Relaxed surfaces of SrMg6Zn3 (C2/m)

Miller indices refer to the conventional cell with roughly a = 11.3 Å, b = 9.8 Å, c = 26.9 Å, beta = 93.2°. A slab's termination, or an adsorbate's site, needn't be the most stable one. Unless it was free, the lattice is the bulk crystal's, which may come from another functional.

A (110) slab (84 Mg, 14 Sr and 42 Zn atoms), relaxed in r2SCAN+rVV10 with the first 55 atoms held:
140
Lattice="7.4514 0 0 0.6004 27.1352 0 0 0 29.8353" pbc="T T F"
Zn 4.839 2.053 12.019
Mg 0.998 8.877 12.232
Mg 3.687 26.902 12.174
Mg 4.772 12.145 12.306
Mg 5.723 24.568 12.4
Zn 0.975 25.625 12.573
Mg 0.132 1.347 12.839
Mg 2.833 19.249 12.756
Mg 3.882 4.624 12.907
Sr 0.55 22.023 12.872
Mg 4.207 22.016 12.959
Mg 4.915 17.068 13.122
Zn 7.592 18.185 13.154
Mg 1.953 11.731 13.376
Sr 7.145 14.497 13.47
Mg 3.343 14.494 13.589
Mg 4.036 9.553 13.739
Zn 6.71 10.678 13.774
Zn 3.241 24.587 13.836
Mg 1.055 4.229 13.996
Sr 6.256 6.975 14.097
Mg 2.457 6.987 14.208
Mg 3.065 2.056 14.272
Zn 5.809 3.146 14.41
Zn 2.344 17.038 14.448
Zn 2.203 26.852 14.761
Sr 5.929 26.852 14.761
Zn 1.462 9.531 15.074
Zn 5.448 23.424 15.112
Mg 1.349 19.582 15.314
Mg 0.741 24.514 15.25
Sr 5.002 19.595 15.425
Mg 2.752 22.34 15.526
Zn 0.565 1.983 15.687
Zn 4.548 15.892 15.748
Mg 7.221 17.017 15.783
Mg 0.463 12.075 15.933
Sr 4.113 12.073 16.052
Mg 1.853 14.839 16.147
Zn 3.666 8.384 16.368
Mg 6.342 9.502 16.401
Sr 3.256 4.547 16.65
Mg 7.051 4.554 16.563
Mg 7.376 21.946 16.615
Mg 3.675 25.223 16.684
Mg 0.973 7.321 16.766
Zn 2.831 0.944 16.949
Mg 5.535 2.001 17.122
Mg 6.486 14.425 17.216
Mg 2.808 17.693 17.29
Mg 0.72 26.803 17.348
Zn 6.419 24.517 17.503
Mg 4.634 22.299 17.698
Mg 5.605 6.918 17.841
Zn 2.268 20.704 17.816
Mg 2.364 19.745 7.865
Sr 5.995 19.822 7.903
Mg 1.494 24.7 7.924
Mg 3.773 22.68 8.019
Zn 2.701 9.811 8.096
Zn 6.436 23.469 8.059
Mg 0.772 17.143 8.412
Mg 1.535 12.23 8.451
Sr 5.09 12.193 8.512
Mg 2.962 15.097 8.634
Zn 5.591 16.167 8.616
Zn 1.798 2.121 8.722
Mg 7.443 9.562 8.948
Mg 0.637 4.589 9.09
Sr 4.221 4.571 9.118
Zn 4.678 8.671 9.148
Mg 2.034 7.409 9.218
Mg 4.907 25.563 9.242
Mg 1.01 22.059 9.268
Mg 6.581 1.916 9.578
Zn 3.857 1.155 9.771
Mg 7.573 14.542 9.795
Mg 3.828 17.901 9.907
Mg 1.753 26.906 9.994
Zn 7.488 24.587 10.299
Mg 6.634 7.001 10.394
Zn 3.323 20.827 10.368
Mg 5.612 22.38 10.354
Mg 0.922 19.264 10.534
Mg 2.987 10.426 10.71
Mg 4.775 14.891 10.943
Zn 6.637 17.063 10.887
Mg 2.815 24.028 10.947
Zn 2.428 13.356 11.024
Mg 7.494 11.749 11.103
Zn 6.451 26.921 11.235
Mg 2.122 2.852 11.311
Zn 5.742 9.56 11.423
Mg 3.876 7.378 11.533
Zn 1.516 5.843 11.641
Mg 1.908 16.376 11.567
Mg 6.607 4.202 11.721
Mg 5.645 19.644 11.672
Mg 1.894 10.193 17.951
Mg 7.362 19.195 17.987
Zn 5.51 17.009 18.1
Mg 1.672 23.757 18.273
Mg 3.757 14.822 18.417
Zn 5.412 26.788 18.366
Mg 1.04 2.614 18.518
Zn 1.369 13.216 18.491
Zn 4.607 9.499 18.637
Mg 6.474 11.677 18.579
Mg 0.814 16.15 18.812
Mg 2.87 7.288 18.993
Zn 0.46 5.746 19.126
Mg 4.606 19.569 19.127
Mg 5.584 4.182 19.211
Zn 3.75 1.967 19.258
Mg 2.758 26.793 19.412
Mg 7.408 8.68 19.596
Mg 3.671 12.031 19.72
Mg 4.612 24.443 19.657
Zn 7.305 25.451 19.909
Mg 6.49 1.203 20.15
Mg 2.754 4.494 20.3
Mg 1.746 19.162 20.3
Zn 6.564 17.903 20.377
Mg 3.127 21.945 20.408
Sr 7.014 22.014 20.408
Mg 3.801 17.01 20.577
Zn 5.644 10.402 20.904
Mg 0.821 11.483 20.89
Zn 2.114 24.45 20.916
Sr 6.153 14.382 21.002
Mg 2.995 9.441 21.092
Mg 2.255 14.342 21.069
Zn 1.088 16.758 21.429
Zn 4.716 2.921 21.525
Mg 7.368 4.013 21.53
Mg 2.017 1.898 21.6
Sr 5.214 6.81 21.618
Mg 1.386 6.849 21.652
Zn 1.236 26.674 21.707
Sr 4.979 26.622 22.149

A (111) slab (168 Mg, 28 Sr and 84 Zn atoms), relaxed in r2SCAN+rVV10:
280
Lattice="14.9028 0 0 1.6617 28.2558 0 0 0 29.5632" pbc="T T F"
Sr 2.799 22.347 8.004
Sr 10.213 22.414 8.031
Mg 3.191 6.827 8.077
Mg 10.641 6.822 8.073
Mg 13.914 22.084 8.189
Mg 6.565 22.4 8.177
Mg 8.476 8.848 8.322
Mg 1.026 8.856 8.32
Mg 15.222 24.65 8.324
Mg 7.966 25.075 8.304
Zn 5.796 8.026 8.373
Zn 13.247 8.041 8.373
Mg 2.553 11.521 8.423
Sr 6.196 11.54 8.413
Mg 9.998 11.516 8.422
Sr 13.645 11.545 8.417
Zn 15.975 27.204 8.42
Zn 4.644 16.75 8.704
Zn 12.081 16.735 8.717
Mg 10.725 2.015 8.833
Mg 13.071 27.04 8.843
Mg 3.329 2.058 8.856
Mg 7.754 6.02 8.91
Mg 15.204 6.04 8.918
Mg 5.525 27.083 8.888
Zn 3.031 25.649 9.08
Zn 10.621 25.558 9.115
Mg 11.406 14.149 9.176
Mg 3.966 14.152 9.163
Mg 0.197 3.001 9.409
Mg 7.622 2.954 9.391
Zn 6.619 15.38 9.413
Zn 14.064 15.37 9.42
Mg 9.365 16.317 9.44
Zn 5.84 0.763 9.527
Zn 13.29 0.888 9.52
Mg 1.931 16.306 9.463
Mg 3.483 19.047 9.602
Sr 7.038 18.998 9.65
Mg 10.936 19.056 9.578
Sr 14.494 18.922 9.708
Zn 5.33 24.412 9.733
Mg 8.631 0.016 9.811
Zn 12.792 24.287 9.769
Mg 1.251 0.133 10.026
Zn 2.491 4.68 9.98
Zn 9.936 4.661 9.972
Mg 3.989 9.298 10
Mg 11.436 9.299 10
Mg 4.977 6.07 10.181
Mg 12.422 6.089 10.183
Mg 1.112 13.497 10.265
Mg 8.56 13.498 10.264
Mg 4.906 21.69 10.632
Zn 6.832 8.223 10.739
Zn 14.285 8.225 10.745
Mg 12.32 21.629 10.672
Zn 7.598 22.909 10.71
Zn 15.013 22.858 10.678
Mg 5.023 3.163 10.927
Mg 12.441 3.176 10.881
Mg 1.095 10.453 10.875
Mg 8.545 10.451 10.875
Mg 2.079 7.396 11.202
Mg 9.53 7.396 11.196
Zn 3.445 12.059 11.19
Zn 10.892 12.056 11.19
Mg 2.888 23.805 11.152
Mg 10.359 23.789 11.208
Sr 8.02 26.194 11.336
Sr 15.451 26.174 11.335
Mg 5.795 13.594 11.435
Mg 13.246 13.59 11.439
Mg 4.949 16.738 11.385
Mg 12.388 16.73 11.396
Zn 4.273 26.231 11.434
Zn 11.769 26.223 11.409
Mg 9.474 20.939 11.51
Mg 2.026 20.953 11.483
Mg 4.085 0.328 11.6
Mg 11.546 0.343 11.57
Mg 9.492 2.519 11.734
Mg 2.054 2.546 11.769
Zn 6.896 1.291 11.897
Zn 7.678 15.707 11.863
Zn 15.128 15.715 11.861
Zn 14.309 1.361 11.964
Mg 5.818 10.563 12.081
Mg 13.268 10.559 12.084
Mg 2.002 17.908 12.094
Mg 9.449 17.902 12.078
Mg 2.944 14.815 12.416
Mg 10.387 14.811 12.421
Zn 4.377 19.473 12.43
Sr 7.336 5.138 12.535
Sr 14.77 5.135 12.544
Zn 11.821 19.451 12.453
Mg 3.511 5.092 12.675
Mg 10.95 5.087 12.666
Mg 6.758 21.003 12.74
Mg 5.783 24.132 12.695
Mg 13.239 24.107 12.706
Mg 14.211 20.986 12.752
Zn 10.719 28.174 12.839
Mg 5.065 7.684 12.859
Mg 12.513 7.682 12.864
Zn 3.279 28.19 12.907
Mg 2.988 9.892 13.038
Mg 10.437 9.89 13.037
Zn 7.772 8.754 13.199
Zn 15.225 8.752 13.202
Zn 8.545 23.198 13.248
Zn 15.99 23.191 13.219
Mg 6.759 17.988 13.388
Mg 14.208 17.982 13.408
Sr 0.738 12.524 13.81
Sr 8.189 12.522 13.809
Mg 3.794 22.255 13.788
Mg 11.244 22.253 13.826
Mg 2.815 25.483 13.766
Mg 10.267 25.491 13.775
Zn 5.554 26.813 13.804
Zn 13.004 26.811 13.771
Mg 4.404 12.52 13.923
Mg 11.855 12.519 13.923
Zn 2.521 7.325 14.146
Zn 9.973 7.323 14.146
Mg 5.971 15.113 14.101
Mg 13.422 15.109 14.107
Mg 8.243 27.814 14.218
Mg 15.688 27.821 14.214
Mg 3.883 17.313 14.294
Mg 11.328 17.314 14.296
Mg 0.652 2.159 14.388
Mg 8.102 2.156 14.357
Zn 1.235 16.171 14.405
Zn 8.68 16.176 14.414
Sr 4.299 2.137 14.459
Sr 11.752 2.152 14.454
Zn 7.519 25.167 14.78
Zn 14.975 25.162 14.783
Zn 12.152 5.897 15.149
Sr 1.63 19.936 15.104
Sr 9.079 19.921 15.109
Zn 4.694 5.902 15.158
Mg 5.277 19.914 15.175
Mg 12.73 19.917 15.207
Mg 2.046 4.76 15.27
Mg 9.504 4.759 15.267
Mg 6.806 22.508 15.35
Mg 14.251 22.515 15.345
Zn 3.408 14.748 15.417
Zn 10.859 14.75 15.417
Mg 7.41 6.964 15.457
Mg 14.861 6.96 15.462
Mg 1.525 9.553 15.641
Mg 8.977 9.554 15.64
Mg 11.25 28.076 15.737
Sr 5.191 9.549 15.753
Sr 12.643 9.551 15.755
Zn 2.037 23.516 15.759
Zn 9.489 23.518 15.792
Mg 4.776 24.846 15.797
Mg 12.227 24.837 15.788
Mg 3.797 28.074 15.775
Mg 6.624 4.091 16.155
Mg 14.073 4.085 16.175
Zn 6.504 27.138 16.344
Zn 13.949 27.13 16.316
Zn 5.607 13.321 16.362
Zn 13.059 13.319 16.364
Mg 2.941 12.181 16.525
Mg 10.394 12.183 16.527
Mg 0.864 14.389 16.704
Mg 8.319 14.391 16.7
Zn 4.312 22.138 16.656
Zn 11.775 22.154 16.724
Mg 6.621 1.087 16.811
Mg 14.074 1.07 16.823
Mg 2.418 16.981 16.889
Mg 9.882 16.986 16.897
Mg 1.807 26.196 16.868
Mg 9.255 26.222 16.858
Sr 6.062 16.938 17.02
Sr 13.496 16.935 17.029
Zn 1.552 2.6 17.133
Zn 9.011 2.622 17.11
Mg 2.985 7.258 17.147
Mg 10.445 7.261 17.142
Mg 3.927 4.165 17.47
Mg 11.383 4.171 17.486
Mg 7.564 11.514 17.48
Mg 15.014 11.51 17.482
Zn 6.523 20.712 17.599
Zn 5.704 6.358 17.702
Zn 13.154 6.366 17.7
Zn 13.936 20.782 17.666
Mg 3.875 19.527 17.794
Mg 11.34 19.554 17.83
Mg 1.844 21.745 17.964
Mg 9.286 21.73 17.993
Mg 3.903 1.12 18.08
Mg 11.358 1.134 18.054
Mg 7.586 8.483 18.124
Mg 15.037 8.479 18.128
Zn 3.318 24.097 18.129
Mg 0.98 5.335 18.179
Mg 8.444 5.343 18.167
Zn 10.725 24.106 18.154
Sr 14.474 24.135 18.228
Sr 7.043 24.155 18.229
Zn 2.484 10.014 18.374
Zn 9.94 10.017 18.374
Mg 3.85 14.677 18.361
Mg 11.302 14.677 18.368
Mg 4.702 26.524 18.411
Mg 12.135 26.539 18.356
Mg 15.809 18.91 18.636
Mg 4.834 11.62 18.689
Mg 12.287 11.622 18.688
Mg 8.391 18.896 18.682
Zn 6.547 13.848 18.818
Zn 14 13.85 18.824
Mg 1.023 0.383 18.931
Mg 8.512 0.444 18.891
Zn 14.895 27.42 18.853
Zn 7.481 27.471 18.885
Mg 4.817 8.576 19.298
Mg 12.272 8.575 19.299
Mg 0.952 16.003 19.382
Mg 8.41 15.984 19.38
Mg 4.678 21.94 19.537
Mg 1.94 12.775 19.563
Mg 9.396 12.774 19.563
Zn 3.438 17.393 19.583
Zn 10.895 17.412 19.591
Mg 12.201 22.057 19.752
Zn 2.261 25.917 19.83
Zn 9.702 26.041 19.794
Sr 13.794 3.075 19.913
Sr 6.338 3.151 19.856
Mg 2.446 3.026 19.961
Mg 9.895 3.017 19.985
Zn 7.542 21.185 20.043
Zn 14.992 21.31 20.037
Mg 3.998 5.767 20.101
Mg 11.467 5.756 20.123
Zn 6.768 6.703 20.144
Zn 14.213 6.693 20.15
Mg 5.732 19.072 20.154
Mg 13.21 19.119 20.173
Mg 1.963 7.921 20.4
Mg 9.426 7.924 20.387
Zn 11.873 24.771 20.448
Zn 4.559 24.68 20.483
Mg 5.628 16.033 20.645
Mg 13.078 16.053 20.654
Mg 2.6 20.015 20.707
Mg 10.107 20.058 20.73
Mg 2.066 23.246 20.675
Mg 9.423 23.289 20.721
Zn 8.751 5.338 20.847
Zn 1.285 5.323 20.86
Sr 7.187 10.528 21.146
Mg 3.376 10.552 21.14
Mg 10.834 10.557 21.141
Zn 6.518 23.125 21.144
Sr 14.635 10.533 21.15
Mg 4.903 13.216 21.243
Mg 12.356 13.225 21.241
Zn 7.585 14.032 21.191
Zn 15.035 14.047 21.19
Mg 7.271 25.679 21.24
Mg 14.527 25.254 21.259
Mg 15.929 27.929 21.386
Mg 8.58 28.245 21.374
Mg 2.738 15.246 21.486
Mg 10.19 15.251 21.49
Sr 12.281 27.915 21.532
Sr 4.792 27.982 21.56

A (311) slab (126 Mg, 21 Sr and 63 Zn atoms), relaxed in r2SCAN+rVV10 with the first 86 atoms held:
210
Lattice="15.6838 0 0 6.8613 27.4604 0 0 0 26.6692" pbc="T T F"
Mg 7.387 2.537 11.241
Mg 9.087 12.936 11.248
Mg 7.785 10.123 11.325
Mg 9.521 20.504 11.321
Mg 8.208 17.695 11.407
Zn 19.29 27.351 11.411
Zn 12.836 7.506 11.488
Zn 8.637 25.023 11.529
Zn 13.26 15.078 11.57
Zn 13.668 22.694 11.647
Mg 0.891 2.081 11.737
Mg 2.203 4.89 11.651
Mg 18.311 12.462 11.733
Mg 17.009 9.649 11.81
Mg 18.709 20.048 11.817
Mg 17.426 17.231 11.896
Mg 9.611 0.49 12.005
Mg 17.837 24.942 12.045
Mg 6.641 7.405 12.11
Mg 10.021 8.123 12.12
Mg 13.196 27.293 12.082
Mg 11.371 5.193 12.189
Mg 7.058 14.984 12.197
Mg 10.442 15.697 12.197
Mg 11.79 12.775 12.275
Mg 12.204 20.344 12.341
Mg 7.597 22.542 12.314
Mg 10.854 23.29 12.303
Mg 11.979 2.263 12.987
Zn 10.738 26.07 13.042
Sr 4.079 2.244 13.079
Mg 12.413 9.848 13.085
Zn 8.136 27.082 13.133
Zn 14.399 0.763 13.203
Zn 9.334 3.464 13.197
Sr 14.612 4.625 13.249
Zn 4.273 6.107 13.171
Zn 17.394 7.235 13.221
Sr 4.486 9.83 13.195
Mg 12.83 17.42 13.164
Zn 14.827 8.363 13.266
Zn 9.76 11.021 13.26
Sr 15.034 12.213 13.325
Zn 4.692 13.68 13.254
Zn 17.81 14.808 13.299
Zn 15.246 15.936 13.349
Sr 4.908 17.418 13.271
Zn 10.185 18.579 13.323
Zn 20.804 21.28 13.317
Zn 13.191 24.752 13.26
Sr 21.032 24.752 13.26
Mg 6.69 4.623 13.356
Mg 7.106 12.195 13.435
Sr 15.441 19.799 13.441
Zn 18.245 22.421 13.387
Mg 7.541 19.779 13.533
Zn 15.643 23.433 13.479
Mg 7.316 1.699 14.179
Mg 7.73 9.268 14.245
Mg 15.527 26.214 14.217
Mg 18.784 26.961 14.206
Mg 9.078 6.346 14.323
Mg 12.461 7.059 14.323
Mg 8.149 16.85 14.331
Mg 9.499 13.92 14.4
Mg 12.879 14.638 14.41
Mg 13.185 22.21 14.438
Mg 9.909 21.553 14.515
Mg 8.544 24.562 14.475
Mg 2.094 4.812 14.624
Mg 0.811 1.995 14.703
Mg 18.195 12.394 14.71
Mg 16.893 9.581 14.787
Mg 18.629 19.962 14.783
Mg 17.316 17.153 14.869
Zn 12.713 26.81 14.873
Zn 6.26 6.965 14.95
Zn 6.684 14.537 15.032
Zn 17.744 24.481 14.991
Mg 11.311 4.348 15.113
Zn 7.091 22.152 15.109
Mg 9.999 1.539 15.199
Mg 11.735 11.92 15.195
Mg 10.433 9.107 15.272
Mg 12.133 19.506 15.279
Mg 10.85 16.689 15.358
Mg 13.878 3.076 7.809
Mg 15.172 5.953 7.757
Mg 15.584 13.532 7.816
Mg 14.343 10.669 7.884
Mg 14.668 18.223 7.943
Mg 16.059 21.022 7.893
Zn 3.845 8.033 8.396
Zn 15.263 25.616 8.538
Mg 13.093 0.127 8.606
Mg 13.16 7.941 8.62
Mg 16.735 8.745 8.592
Mg 0.483 1.373 8.716
Mg 2.268 5.785 8.699
Mg 13.549 15.495 8.708
Mg 16.953 16.302 8.743
Mg 18.293 13.405 8.842
Mg 17.591 23.947 8.8
Mg 18.736 20.852 8.889
Mg 14.271 23.105 8.864
Sr 10.481 2.65 9.472
Mg 3.035 2.83 9.512
Sr 5.642 5.262 9.569
Mg 3.415 10.439 9.55
Sr 10.852 10.362 9.591
Mg 19.524 17.933 9.649
Sr 11.852 25.299 9.558
Zn 17.365 26.617 9.635
Sr 6.062 12.816 9.691
Sr 11.274 17.941 9.667
Zn 7.821 0.251 9.756
Zn 15.872 4.072 9.782
Mg 13.109 5.177 9.81
Zn 10.744 6.837 9.806
Zn 5.805 8.805 9.821
Zn 16.297 11.584 9.814
Zn 16.744 19.051 9.827
Sr 6.473 20.368 9.817
Zn 8.283 7.817 9.867
Mg 13.565 12.751 9.917
Zn 11.148 14.351 9.9
Zn 5.281 1.304 9.997
Zn 8.699 15.378 9.958
Mg 14.015 20.338 10.002
Zn 11.614 21.922 9.992
Zn 9.148 22.952 10.04
Zn 6.196 16.496 10.069
Zn 19.933 25.239 10.051
Zn 6.6 23.995 10.245
Mg 2.756 0.042 10.693
Mg 13.817 2.243 10.704
Mg 14.256 9.808 10.742
Mg 22.169 26.802 10.745
Mg 15.636 6.911 10.79
Mg 14.663 17.385 10.838
Mg 16.034 14.486 10.914
Mg 3.797 15.171 10.932
Mg 19.807 22.695 10.944
Mg 3.388 7.553 10.983
Mg 16.495 22.143 11.006
Mg 8.698 5.365 11.124
Mg 15.067 25.09 11.191
Mg 22.256 26.832 15.426
Mg 16.136 14.488 15.539
Mg 11.271 24.394 15.492
Mg 9.864 27.387 15.497
Mg 15.728 6.864 15.598
Mg 3.482 7.557 15.605
Mg 16.653 22.027 15.625
Mg 4.842 4.667 15.683
Mg 3.881 15.12 15.722
Mg 5.265 12.234 15.776
Mg 5.685 19.815 15.838
Mg 19.954 22.705 15.768
Zn 7.873 0.168 16.523
Mg 5.483 1.757 16.498
Zn 13.32 5.55 16.452
Zn 6.637 24.226 16.541
Zn 19.67 25.621 16.506
Zn 17.112 26.531 16.534
Zn 10.814 6.666 16.56
Zn 8.361 7.692 16.615
Mg 5.952 9.291 16.6
Zn 2.729 2.977 16.724
Zn 3.227 10.457 16.709
Zn 13.703 13.247 16.71
Zn 11.228 14.241 16.65
Zn 8.783 15.25 16.704
Mg 6.377 16.864 16.687
Zn 14.165 20.838 16.742
Zn 11.662 21.846 16.725
Sr 13.01 1.591 16.839
Sr 13.453 9.228 16.834
Zn 19.321 18.011 16.789
Zn 9.176 22.809 16.834
Sr 8.234 4.101 16.853
Mg 15.649 4.084 16.861
Sr 8.662 11.685 16.924
Sr 14.462 24.242 16.887
Mg 16.097 11.605 16.962
Sr 13.878 16.78 16.975
Sr 9.062 19.298 17.013
Mg 16.541 19.201 17.077
Mg 12.044 26.473 17.599
Mg 0.689 1.136 17.688
Mg 16.908 8.65 17.681
Mg 8.811 25.58 17.698
Mg 2.535 5.742 17.772
Mg 5.964 6.549 17.814
Mg 17.264 16.234 17.815
Mg 17.738 23.934 17.791
Mg 18.464 13.296 17.917
Mg 6.359 14.112 17.894
Mg 6.719 21.769 17.928
Mg 18.919 20.945 18.006
Zn 21.666 26.359 17.961
Zn 15.663 14.004 18.126
Zn 16.155 21.629 18.198
Mg 3.426 1.042 18.633
Mg 4.824 3.838 18.584
Mg 5.188 11.381 18.632
Mg 20.532 23.95 18.647
Mg 3.935 8.513 18.705
Mg 5.589 18.983 18.688
Mg 4.343 16.092 18.764
